Relaxed structures: amorphous SiO2/HfO2 with an oxide layer of 50% Ta and 50% Tm

Each slab has the added oxide between SiO2 below and HfO2 above. Learned potentials melted, quenched and relaxed it. DFT then relaxed only its middle, for up to 12 steps.

A slab (Hf24O112Si24Ta4Tm4), relaxed in r2SCAN:
168
Lattice="10.5 0 0 0 10.5 0 0 0 30" pbc="T T F"
O 8.393 4.509 5.427
O 8.244 7.063 5.416
O 7.973 9.884 5.501
O 0.347 5.81 5.638
O 7.394 2.097 5.769
O 5.726 4.216 5.902
O 3.001 4.612 5.931
Si 9.213 5.822 5.953
O 9.852 1.128 6.105
Si 7.237 3.66 6.205
Si 8.248 0.815 6.277
O 0.649 3.451 6.348
Si 8.273 8.459 6.258
Si 1.443 4.853 6.441
O 4.195 2.248 6.538
Si 4.308 3.884 6.625
O 9.821 8.393 6.695
Si 0.405 1.994 6.985
O 1.873 1.411 7.236
O 1.326 9.439 7.505
Si 3.43 1.327 7.625
O 9.158 5.789 7.58
O 7.431 8.527 7.673
O 3.8 10.243 7.73
O 7.784 0.582 7.831
O 7.485 3.846 7.818
O 1.698 5.361 7.972
Si 0.031 8.687 8.097
O 4.382 4.26 8.229
O 3.086 7.684 8.292
O 10.147 2.132 8.38
Si 2.68 9.255 8.353
Si 8.338 4.94 8.676
Si 7.905 9.722 8.712
Si 1.965 6.646 8.911
O 0.535 7.417 8.968
O 9.495 9.501 9.042
O 3.798 1.893 9.097
Si 4.623 3.202 9.487
O 9.386 4.173 9.662
O 6.07 2.472 9.758
Si 9.783 2.621 9.837
O 7.593 5.907 9.768
O 2.592 9.653 9.924
O 7.015 10.252 9.99
O 2.489 6.129 10.314
Si 6.98 1.342 10.479
O 8.521 1.845 10.533
O 0.619 2.336 10.67
O 3.996 3.941 10.772
Si 2.916 4.995 11.369
Si 7.22 5.737 11.375
O 5.94 6.721 11.533
Si 3.053 9.643 11.483
O 6.982 4.218 11.722
O 4.105 0.373 11.816
O 3.955 8.321 11.826
O 1.597 4.364 11.982
O 6.56 1.334 12.09
Si 0.864 2.919 12.16
O 1.745 9.646 12.37
Si 4.672 7.046 12.456
O 3.637 5.794 12.575
O 8.268 6.288 12.562
O 9.949 3.142 12.845
Si 5.231 0.722 12.912
O 1.85 2.007 13.018
Tm 7.93 3.045 13.145
O 5.717 10.006 13.824
O 4.777 1.949 13.915
O 10.402 7.142 13.892
Si 9.035 6.371 13.977
O 5.071 7.09 14.041
Tm 1.105 8.903 14.152
O 8.482 1.531 14.73
O 6.545 3.91 14.663
O 9.129 4.837 14.685
O 2.659 7.682 14.787
Tm 2.074 2.232 14.981
O 3.57 4.334 15.048
O 8.123 7.22 15.181
Tm 6.123 8.558 15.203
O 2.042 0.097 15.419
Ta 5.114 3.127 15.414
Ta 3.553 6.262 15.441
O 10.374 9.008 15.967
Si 9.669 4.332 16.141
O 0.568 3.389 16.219
O 7.873 9.704 16.213
O 3.735 1.879 16.345
Ta 8.152 1.14 16.429
O 5.075 6.748 16.485
O 6.358 1.948 16.564
Ta 9.033 8.133 16.686
O 5.083 9.502 16.834
O 9.956 5.775 16.908
O 2.378 6.145 16.976
Hf 3.248 10.471 16.955
O 8.748 3.347 17.065
O 9.802 0.927 17.339
O 5.137 4.016 17.364
Hf 0.351 2.386 18.127
O 7.62 8.183 18.234
Hf 5.325 5.87 18.284
Hf 0.864 6.189 18.326
O 2.832 8.896 18.296
O 1.944 1.154 18.36
O 10.169 7.901 18.351
O 7.227 0.723 18.527
Hf 5.678 2.421 18.52
O 4.575 0.743 18.581
Hf 5.861 9.51 18.793
O 1.234 4.245 18.893
O 6.886 5.12 19.177
O 5.181 7.674 19.247
O 3.765 5.63 19.437
O 9.401 2.523 19.591
O 9.56 5.875 19.747
O 4.051 2.816 19.776
Hf 8.78 7.985 19.914
Hf 3.271 8.161 20.011
Hf 3.049 0.847 20.091
Hf 8.416 4.293 20.083
Hf 8.205 0.835 20.254
O 6.817 2.623 20.274
Hf 2.738 4.179 20.308
O 9.665 9.918 20.261
O 1.707 6.644 20.42
O 4.497 9.771 20.412
O 7.187 9.493 20.547
O 1.917 9.744 20.663
O 1.715 2.395 20.805
O 7.695 6.938 21.45
O 10.029 7.926 21.714
O 9.499 3.952 21.855
O 4.378 4.39 21.978
O 4.396 1.011 22.138
O 7.009 1.009 22.087
O 9.716 1.113 22.115
O 6.906 4.456 22.096
O 4.446 7.86 22.102
Hf 0.303 9.92 22.052
O 1.624 4.483 22.321
Hf 0.955 6.479 22.303
Hf 5.886 2.737 22.473
Hf 5.992 6.27 22.503
O 1.696 0.824 22.645
Hf 0.554 2.681 22.58
Hf 5.793 9.95 22.816
O 1.718 8.428 22.851
Hf 8.567 7.692 23.175
O 6.591 8.219 23.305
Hf 8.478 4.384 23.499
O 9.871 6.116 23.511
Hf 3.172 4.486 23.623
O 9.306 9.591 23.614
Hf 8.346 1.07 23.652
Hf 3.271 1.206 23.784
Hf 3.412 7.833 23.76
O 4.519 2.807 24.014
O 7.24 2.823 23.982
O 4.597 6.098 24.022
O 7.441 6.058 24.001
O 9.715 2.74 24.133
O 2.142 6.242 24.064
O 2.041 2.816 24.186
O 3.973 9.788 24.209
O 6.73 0.127 24.391

A slab (Hf24O112Si24Ta4Tm4), relaxed in r2SCAN:
168
Lattice="10.5 0 0 0 10.5 0 0 0 30" pbc="T T F"
O 4.413 2.258 5.49
O 3.94 5.146 5.54
O 2.058 3.404 5.678
O 4.41 7.723 5.794
O 1.858 6.798 5.949
O 5.436 10.142 5.881
O 2.868 0.084 5.95
Si 3.628 3.621 6.024
O 9.622 7.086 5.998
Si 4.308 0.776 6.238
O 0.536 1.276 6.187
O 7.02 7.79 6.155
Si 3.434 6.524 6.276
Si 5.616 8.594 6.445
O 0.703 9.109 6.368
O 10.113 3.799 6.519
Si 0.883 2.815 6.608
O 7.891 5.193 6.628
Si 0.564 7.515 6.626
Si 8.194 6.815 6.749
Si 1.424 10.497 6.687
O 8.135 2.381 7.34
Si 8.693 3.921 7.293
O 3.928 3.719 7.612
O 4.317 1.161 7.83
O 3.536 6.479 7.886
O 1.507 2.741 8.124
O 5.439 8.671 8.062
O 0.491 7.145 8.222
O 1.609 0.13 8.309
O 8.406 7.182 8.33
O 6.822 0.281 8.358
Si 7.302 1.797 8.624
Si 4.563 2.6 8.567
O 6.127 2.892 8.665
O 8.848 4.271 8.853
Si 1.221 1.483 9.111
Si 4.243 6.942 9.23
Si 6.03 9.64 9.212
Si 9.74 7.282 9.268
O 10.209 1.435 9.567
O 5.576 6.265 9.743
O 4.727 10.328 9.993
O 7.864 1.794 10.145
O 4.184 2.464 10.116
O 3.256 7.611 10.234
O 9.867 6.03 10.314
O 9.461 8.473 10.349
O 7.012 9.037 10.267
O 2.158 1.18 10.388
Si 9.004 4.676 10.373
Si 3.756 0.99 10.695
Si 9.322 1.931 10.834
O 7.472 4.735 10.852
O 9.737 3.479 11.122
Si 6.433 5.902 11.16
Si 8.13 8.531 11.349
O 7.428 7.064 11.703
Si 3.464 7.845 11.924
O 4.993 8.181 12.119
O 9.492 1.095 12.175
O 3.803 0.816 12.283
O 5.454 5.386 12.278
O 2.475 9.044 12.314
O 3.069 6.402 12.58
O 8.227 9.129 12.805
Si 2.736 10.429 13.159
O 1.287 0.59 13.306
Si 4.271 5.648 13.424
Si 10.429 1.447 13.502
O 0.162 3.009 13.564
Tm 6.297 7.901 13.822
O 3.937 4.157 13.924
O 4.919 6.55 14.553
O 3.351 10.237 14.62
O 6.368 9.833 14.718
O 9.682 0.88 14.832
Tm 8.472 9.518 15.095
Tm 0.809 4.092 15.201
O 8.002 7.404 15.204
O 1.447 8.254 15.397
O 2.373 2.626 15.701
Ta 3.997 3.414 15.701
O 2.193 5.624 15.655
O 5.155 1.976 15.967
O 10.161 5.787 16.207
Hf 2.247 9.813 16.24
Hf 5.82 0.209 16.409
O 7.795 1.053 16.418
O 10.425 2.981 16.736
Ta 1.248 6.84 16.716
O 0.456 0.074 16.916
Ta 9.513 1.37 17.018
Hf 8.456 6.728 17.074
O 7.306 9.172 17.058
O 4.127 9.741 17.09
O 4.123 4.434 17.204
O 7.117 5.314 17.491
O 10.145 7.965 17.493
O 2.159 8.386 17.812
O 1.73 5.761 18.438
O 5.757 0.41 18.635
O 8.918 2.56 18.584
O 9.212 0.049 18.691
O 9.297 5.321 18.718
O 2.193 0.112 18.847
O 2.28 2.879 18.792
Tm 0.394 3.912 18.803
Hf 0.474 9.326 18.916
O 5.716 3.193 19.017
Hf 7.517 4.113 19.04
Hf 7.152 9.289 19.021
Hf 3.879 3.981 19.139
Ta 3.894 9.339 19.103
O 8.165 7.614 19.154
O 5.441 8.314 19.196
O 0.303 7.749 20.17
O 2.965 8.189 20.204
Hf 2.129 1.47 20.345
Hf 9.131 1.327 20.385
Hf 5.721 1.551 20.374
O 0.329 2.45 20.402
Hf 9.213 6.434 20.387
Hf 2.011 6.489 20.362
O 3.916 2.496 20.638
O 3.622 5.272 20.613
O 7.499 2.492 20.653
O 7.582 5.194 20.717
O 0.377 10.428 20.743
O 4.059 10.491 20.679
O 0.401 5.189 20.798
O 7.42 10.403 20.752
O 2.146 1.113 22.45
O 5.648 1.111 22.448
O 9.148 1.111 22.448
O 2.147 6.364 22.457
O 5.646 6.362 22.452
O 9.152 6.361 22.455
O 2.149 3.838 22.65
O 5.648 3.837 22.648
O 9.15 3.836 22.648
O 2.149 9.086 22.647
O 5.649 9.085 22.645
O 9.153 9.084 22.647
Hf 7.4 4.95 22.939
Hf 0.399 4.952 22.942
Hf 3.898 4.952 22.941
Hf 0.4 10.2 22.934
Hf 3.899 10.2 22.933
Hf 7.402 10.199 22.932
Hf 2.148 2.364 24.036
Hf 5.648 2.362 24.034
Hf 9.149 2.362 24.034
Hf 2.149 7.617 24.04
Hf 5.65 7.615 24.036
Hf 9.151 7.614 24.038
O 0.396 1.068 24.407
O 3.901 1.069 24.404
O 7.399 1.07 24.402
O 0.397 6.319 24.416
O 3.904 6.321 24.412
O 7.397 6.322 24.407
O 0.399 3.509 24.464
O 3.898 3.51 24.463
O 7.399 3.51 24.462
O 0.401 8.761 24.463
O 3.898 8.763 24.46
O 7.401 8.762 24.459

A slab (Hf24O112Si24Ta4Tm4), relaxed in r2SCAN:
168
Lattice="10.5 0 0 0 10.5 0 0 0 30" pbc="T T F"
O 0.461 9.756 5.455
O 0.655 1.933 5.561
O 9.621 7.134 5.65
O 3.019 0.403 5.888
O 9.746 4.379 5.954
Si 1.363 0.512 6.064
Si 9.87 8.713 6.149
O 8.379 9.39 6.139
Si 10.28 2.947 6.545
Si 9.252 5.818 6.598
O 5.738 10.232 6.568
Si 4.124 10.233 6.945
O 7.651 5.815 7.004
O 3.642 8.702 7.006
O 8.962 2.128 7.083
O 4.944 6.432 7.082
Si 7.14 9.61 7.196
O 2.16 6.698 7.545
O 0.056 8.493 7.602
O 1.25 0.537 7.681
Si 3.674 7.267 7.717
Si 6.43 6.566 7.796
O 0.745 3.134 7.861
O 6.796 8.162 7.859
O 10.139 5.967 7.955
Si 0.728 7.141 8.197
O 7.773 0.113 8.309
O 4.055 0.388 8.439
Si 8.644 1.46 8.535
Si 0.999 1.764 8.718
O 7.671 2.496 9.329
O 6.143 5.999 9.318
O 3.961 7.389 9.312
O 10.048 1.38 9.386
Si 3.859 1.398 9.694
O 2.315 1.933 9.655
O 5.01 2.578 9.711
O 1.008 7.563 9.736
Si 4.825 6.342 10.227
Si 6.499 2.669 10.413
O 9.383 9.063 10.603
Si 0.311 8.447 10.908
O 3.833 5.262 10.964
O 4.114 0.609 11.096
O 6.741 3.997 11.309
O 6.599 1.381 11.43
O 5.633 7.127 11.357
O 1.268 9.615 11.582
O 1.219 5.107 11.678
O 9.078 5.155 11.914
Si 5.381 0.536 12.082
O 6.123 9.537 12.069
Si 2.761 5.017 12.206
O 0.117 7.405 12.162
Si 10.461 5.824 12.412
Si 5.233 8.2 12.431
Tm 8.396 9.483 12.402
Si 7.797 4.343 12.526
O 3.74 8.717 12.513
O 2.839 3.52 12.857
Si 1.081 10.272 13.064
O 8.261 2.974 13.21
O 10.032 0.221 13.267
O 2.018 1.067 13.337
O 8.085 7.693 13.322
O 2.961 6.134 13.364
O 5.113 0.907 13.629
O 7.086 5.277 13.661
O 5.571 7.465 13.858
Si 2.138 2.559 13.985
O 0.089 5.674 14.052
Si 7.073 6.814 14.165
Hf 3.01 7.933 14.193
O 1.391 9.138 14.239
O 7.551 10.442 14.224
Tm 9.015 1.697 14.544
O 0.622 2.975 14.52
O 4.394 9.293 15.143
Ta 5.955 0.147 15.205
O 3.056 2.624 15.307
Ta 0.137 4.716 15.662
O 7.247 6.974 15.775
O 7.269 1.556 16.002
O 5.857 3.877 15.972
O 9.124 3.447 16.076
O 2.586 7.659 16.157
O 9.056 8.953 16.407
O 1.748 4.985 16.518
O 4.892 0.994 16.614
O 9.72 5.983 16.688
Tm 0.63 8.619 16.709
Hf 4.215 3.025 16.821
Si 7.695 8.191 16.773
O 6.381 9.246 16.757
Ta 7.346 3.309 16.925
Hf 3.939 8.901 17.085
O 2.32 10.024 17.261
O 3.78 4.439 18.205
O 5.917 2.921 18.282
O 7.746 4.659 18.264
O 7.883 7.525 18.302
O 3.648 7.294 18.449
O 8.099 1.977 18.507
Hf 2.253 5.67 18.519
O 0.626 7.276 18.489
Tm 5.86 0.805 18.625
O 3.611 1.908 18.586
O 0.164 9.866 18.602
O 0.442 4.648 18.67
Hf 9.319 5.808 18.75
O 0.417 1.809 18.809
Hf 2.094 0.642 18.997
O 4.456 9.719 18.965
O 7.519 10.076 19.202
Ta 9.269 0.576 19.325
Hf 4.052 3.332 20.118
Hf 7.273 3.411 20.119
Hf 0.498 3.332 20.231
O 2.315 4.429 20.247
Hf 3.889 8.241 20.212
Hf 0.544 8.418 20.206
Hf 7.643 8.352 20.21
O 9.147 4.351 20.345
O 2.204 9.603 20.295
O 5.694 4.461 20.472
O 9.265 7.068 20.52
O 5.79 1.815 20.603
O 2.194 7.074 20.645
O 5.802 7.607 20.602
O 2.217 1.893 20.701
O 9.366 9.634 20.689
O 9.319 1.798 20.751
O 0.507 3.031 22.328
O 4.004 3.032 22.325
O 7.506 3.033 22.326
O 0.51 8.284 22.321
O 4.008 8.283 22.323
O 7.51 8.284 22.322
O 0.506 0.504 22.521
O 4.006 0.505 22.518
O 7.509 0.507 22.52
O 0.504 5.756 22.522
O 4.008 5.756 22.521
O 7.505 5.755 22.52
Hf 2.256 1.619 22.809
Hf 5.758 1.62 22.807
Hf 9.258 1.621 22.811
Hf 2.256 6.869 22.805
Hf 5.756 6.871 22.807
Hf 9.254 6.869 22.808
Hf 0.505 4.283 23.912
Hf 4.006 4.283 23.91
Hf 7.504 4.283 23.91
Hf 0.507 9.531 23.909
Hf 4.006 9.534 23.907
Hf 7.507 9.534 23.907
O 2.257 0.179 24.335
O 5.756 0.179 24.332
O 9.256 0.18 24.337
O 2.256 2.988 24.282
O 5.756 2.987 24.28
O 9.258 2.989 24.282
O 2.256 5.429 24.333
O 5.756 5.429 24.334
O 9.253 5.429 24.336
O 2.256 8.238 24.277
O 5.759 8.239 24.278
O 9.257 8.238 24.279

A slab (Hf24O112Si24Ta4Tm4), relaxed in r2SCAN:
168
Lattice="10.5 0 0 0 10.5 0 0 0 30" pbc="T T F"
O 3.448 8.718 5.459
O 0.634 7.739 5.613
O 6.03 9.548 5.588
O 8.596 8.468 5.947
O 4.009 0.845 6.055
O 7.993 0.663 6.22
Si 2.166 7.961 6.184
Si 4.506 9.771 6.17
O 9.42 3.087 6.338
O 9.349 5.873 6.43
O 2.666 6.396 6.411
Si 7.485 9.611 6.361
O 3.148 3.468 6.522
Si 9.773 7.464 6.503
O 10.472 0.589 6.604
Si 9.185 1.55 6.898
Si 3.411 1.947 7.117
Si 9.834 4.478 7.144
Si 2.521 4.906 7.119
O 0.948 4.583 7.293
O 1.863 9.152 7.299
Si 1.078 0.036 7.66
O 2.069 1.305 7.776
O 4.611 9.432 7.768
O 7.209 9.273 7.924
O 10.144 7.732 8.08
O 4.399 2.02 8.415
O 8.902 1.745 8.498
O 3.348 5.159 8.476
O 9.188 4.302 8.632
Si 5.838 8.989 8.722
O 0.243 10.16 9
O 5.655 7.423 9.111
Si 10.281 8.665 9.402
Si 9.161 2.969 9.548
Si 4.742 1.088 9.743
O 6.019 4.661 9.652
O 5.694 10.196 9.806
Si 3.15 5.121 10.129
Si 5.773 6.204 10.145
O 8.867 8.539 10.226
O 0.936 8.074 10.362
O 10.462 2.847 10.491
O 1.65 5.584 10.526
O 3.452 0.694 10.577
O 5.68 2.115 10.594
O 7.985 3.154 10.615
Si 6.427 3.505 10.733
O 4.273 6.129 10.771
O 3.357 3.687 10.878
O 7.136 6.539 10.944
Si 0.855 6.754 11.302
Si 8.458 7.376 11.277
O 9.754 6.413 11.482
Si 0.114 2.542 12.088
O 6.225 4.135 12.23
O 1.66 2.207 12.31
Si 3.047 3.02 12.341
O 9.732 1.207 12.449
Tm 3.95 10.425 12.473
O 1.471 7.022 12.741
O 8.069 8.013 12.724
O 5.439 8.945 12.83
O 7.418 0.044 12.985
O 4.104 2.041 13.07
O 10.158 3.715 13.12
Si 6.911 9.044 13.349
O 2.481 9.402 13.443
Si 8.514 1.086 13.48
O 2.943 4.214 13.478
O 7.828 2.562 13.676
Si 6.944 3.956 13.657
Si 1.542 8.195 13.89
O 8.004 5.086 14.12
O 10.478 8.626 14.132
Tm 8.887 7.134 14.738
O 5.79 3.791 14.783
O 7.228 8.633 14.9
O 8.967 0.694 15.001
Ta 3.928 3.694 15.008
Ta 9.589 3.792 15.01
O 2.127 7.456 15.208
O 0.563 2.863 15.508
O 10.008 5.459 15.82
O 5.848 0.611 15.857
O 3.408 2.206 15.995
O 1.567 0.186 16.078
O 8.318 2.966 16.185
O 3.624 5.077 16.169
O 4.727 8.135 16.209
Hf 10.254 10.072 16.22
O 10.132 8.187 16.451
Ta 7.394 1.247 16.571
Tm 3.677 10.25 16.744
Hf 3.128 7.002 16.801
O 7.948 6.964 16.846
Hf 6.654 8.502 16.9
Hf 1.622 2.073 17.106
O 8.119 10.061 17.105
Hf 9.91 6.553 17.634
O 2.463 8.725 17.801
O 10.397 1.088 17.958
O 1.278 3.669 18.073
O 1.462 6.458 18.154
O 5.215 9.528 18.179
O 6.765 1.698 18.253
O 2.913 1.06 18.434
O 4.404 6.862 18.701
O 9.794 5.102 19.038
O 6.85 4.94 19.069
O 7.05 8.241 19.11
O 10.041 8.23 19.112
Hf 1.545 8.242 19.569
O 3.34 4.362 19.669
Hf 1.412 4.747 19.713
Ta 5.086 8.382 19.679
Hf 10.185 1.358 19.923
Hf 5.11 5.028 19.969
Hf 6.989 1.424 20.2
O 8.625 2.689 20.233
O 3.398 9.1 20.227
O 8.629 0.075 20.286
Hf 8.321 4.76 20.299
Hf 8.493 8.433 20.404
Tm 3.174 0.71 20.451
O 1.002 10.314 20.537
O 0.761 2.989 20.675
O 5.834 3.088 20.718
O 1.165 6.617 20.684
O 5.729 10.296 20.691
O 5.638 6.78 20.81
O 8.697 6.602 20.938
O 2.067 1.402 22.338
O 7.317 1.392 22.339
O 2.069 4.89 22.333
O 7.318 4.894 22.336
O 2.069 8.393 22.337
O 7.319 8.388 22.338
O 4.792 1.391 22.532
O 10.04 1.397 22.529
O 4.793 4.891 22.529
O 10.043 4.894 22.526
O 4.793 8.391 22.529
O 10.045 8.397 22.532
Hf 0.66 3.145 22.819
Hf 5.908 3.143 22.822
Hf 0.66 6.643 22.817
Hf 5.911 6.641 22.822
Hf 0.657 10.147 22.822
Hf 5.908 10.141 22.823
Hf 3.323 1.393 23.92
Hf 8.574 1.394 23.922
Hf 3.324 4.891 23.918
Hf 8.577 4.892 23.919
Hf 3.325 8.39 23.92
Hf 8.575 8.392 23.921
O 2.032 3.149 24.295
O 4.473 3.142 24.346
O 7.283 3.146 24.292
O 9.724 3.144 24.345
O 2.033 6.642 24.289
O 4.473 6.641 24.346
O 7.284 6.643 24.296
O 9.725 6.642 24.342
O 2.031 10.149 24.291
O 4.471 10.14 24.345
O 7.28 10.142 24.292
O 9.721 10.145 24.347

A slab (Hf24O112Si24Ta4Tm4), relaxed in r2SCAN:
168
Lattice="10.5 0 0 0 10.5 0 0 0 29" pbc="T T F"
O 6.463 9.793 5.013
O 0.962 0.732 5.066
O 8.982 10.395 5.073
O 3.79 0.089 5.294
O 9.45 2.54 5.314
O 8.366 7.775 5.25
O 7.145 3.904 5.393
O 9.337 5.275 5.623
Si 7.912 9.303 5.591
Si 9.97 1.032 5.674
O 4.889 5.607 5.697
O 4.597 8.189 5.741
Si 2.286 0.317 5.93
O 4.737 3.018 5.937
Si 5.062 9.721 5.851
Si 8.681 3.822 5.961
Si 5.747 4.28 6.128
Si 9.066 6.73 6.305
Si 4.341 6.861 6.602
O 0.046 7.358 6.635
O 1.889 9.407 6.642
O 2.49 1.681 6.804
O 2.732 6.909 6.947
Si 3.699 2.698 7.126
Si 1.471 7.931 7.199
O 7.829 9.237 7.225
O 9.979 0.842 7.29
O 5.452 10.163 7.39
O 8.748 3.639 7.581
O 8.011 6.479 7.565
O 3.157 4.156 7.667
O 6.177 4.528 7.679
O 5.326 6.929 7.911
O 4.516 2.015 8.345
O 0.675 4.201 8.305
Si 6.609 5.971 8.286
Si 6.807 9.943 8.28
O 7.747 0.686 8.797
Si 9.387 0.795 8.81
O 1.357 8.184 8.754
Si 9.741 3.739 8.869
Si 2.125 4.325 8.965
O 9.734 2.236 9.512
O 6.5 9.048 9.578
O 10.092 10.036 9.611
O 6.811 5.915 9.832
Si 3.988 2.22 9.908
O 2.605 3.092 9.907
O 9.585 4.926 10.006
O 1.753 5.569 10.002
Si 0.621 8.826 10.014
O 3.603 0.876 10.733
O 5.101 3.074 10.701
Si 0.256 5.882 10.675
O 10.421 7.487 10.659
O 1.846 9.375 10.933
Si 6.211 8.954 11.168
Si 6.14 6.05 11.286
O 4.601 9.118 11.352
O 4.561 5.939 11.458
Si 3.24 9.99 11.505
O 6.652 7.522 11.783
O 7.097 10.077 11.938
O 6.778 4.736 12.034
Si 5.821 3.424 12.11
O 0.347 5.492 12.246
O 6.653 2.104 12.463
Si 6.916 0.671 13.124
O 2.938 10.008 13.116
O 10.427 0.084 13.199
O 10.36 3.116 13.263
O 4.731 3.762 13.298
Tm 3.605 5.716 13.316
Si 0.377 4.646 13.617
O 5.609 0.156 13.94
O 4.28 7.644 13.955
O 8.157 0.891 14.137
O 1.89 4.69 14.171
O 0.371 7.752 14.238
Ta 9.937 1.621 14.304
Hf 1.195 9.584 14.258
O 7.237 3.725 14.745
Ta 4.544 9.267 14.71
O 10.011 5.176 14.885
O 1.135 1 15.109
Hf 5.351 3.799 15.297
O 4.103 5.319 15.454
O 2.944 9.773 15.638
O 9.662 2.575 15.956
Ta 10.096 7.338 15.951
Hf 8.422 4.473 16.07
O 4.474 2.276 16.203
O 8.393 6.477 16.163
O 5.521 9.019 16.227
O 0.101 9.268 16.203
Hf 2.743 1.181 16.453
Tm 2.197 4.898 16.462
O 1.735 2.853 16.685
O 1.039 6.635 16.77
O 6.198 4.497 17.04
O 1.51 0.629 17.957
Hf 0.157 2.622 18.013
O 8.918 3.894 17.966
O 9.423 7.97 18.024
O 4.069 0.681 18.177
O 9.448 0.786 18.221
O 3.619 4.416 18.206
O 3.786 7.488 18.229
Tm 5.272 9.191 18.348
Hf 0.06 9.628 18.255
Tm 5.156 2.709 18.416
O 0.935 4.421 18.405
Hf 5.212 5.826 18.42
O 6.517 7.291 18.678
O 6.976 2.142 19.202
O 7.025 9.663 19.422
O 1.616 9.16 19.522
O 6.151 4.543 19.565
Hf 8.222 7.804 19.616
Hf 2.757 0.722 19.748
O 1.484 2.357 19.742
Hf 8.185 0.743 19.789
Hf 8.064 4.097 19.765
Hf 2.345 4.253 19.795
Ta 2.765 7.617 19.862
O 1.588 6.228 20.016
O 3.972 2.426 20.213
O 8.881 5.952 20.17
O 4.03 9.392 20.246
O 9.472 9.469 20.194
O 9.329 2.524 20.276
O 4.126 6.066 20.275
O 2.878 0.72 21.895
O 8.131 0.726 21.88
O 2.878 4.209 21.901
O 8.131 4.222 21.881
O 2.881 7.708 21.894
O 8.133 7.72 21.878
O 0.156 0.722 22.09
O 5.401 0.722 22.078
O 0.156 4.22 22.093
O 5.403 4.22 22.084
O 0.159 7.722 22.085
O 5.405 7.718 22.074
Hf 4.284 2.47 22.38
Hf 9.54 2.472 22.372
Hf 4.286 5.968 22.379
Hf 9.542 5.972 22.368
Hf 4.288 9.468 22.371
Hf 9.543 9.472 22.369
Hf 1.623 0.718 23.481
Hf 6.872 0.722 23.463
Hf 1.621 4.217 23.485
Hf 6.875 4.222 23.465
Hf 1.623 7.717 23.479
Hf 6.874 7.721 23.46
O 8.162 2.475 23.837
O 8.163 5.976 23.832
O 2.915 9.463 23.842
O 8.162 9.472 23.83
O 0.471 2.469 23.909
O 2.914 2.462 23.858
O 5.723 2.471 23.899
O 0.471 5.972 23.905
O 2.914 5.966 23.853
O 5.723 5.975 23.899
O 0.472 9.469 23.907
O 5.723 9.472 23.893
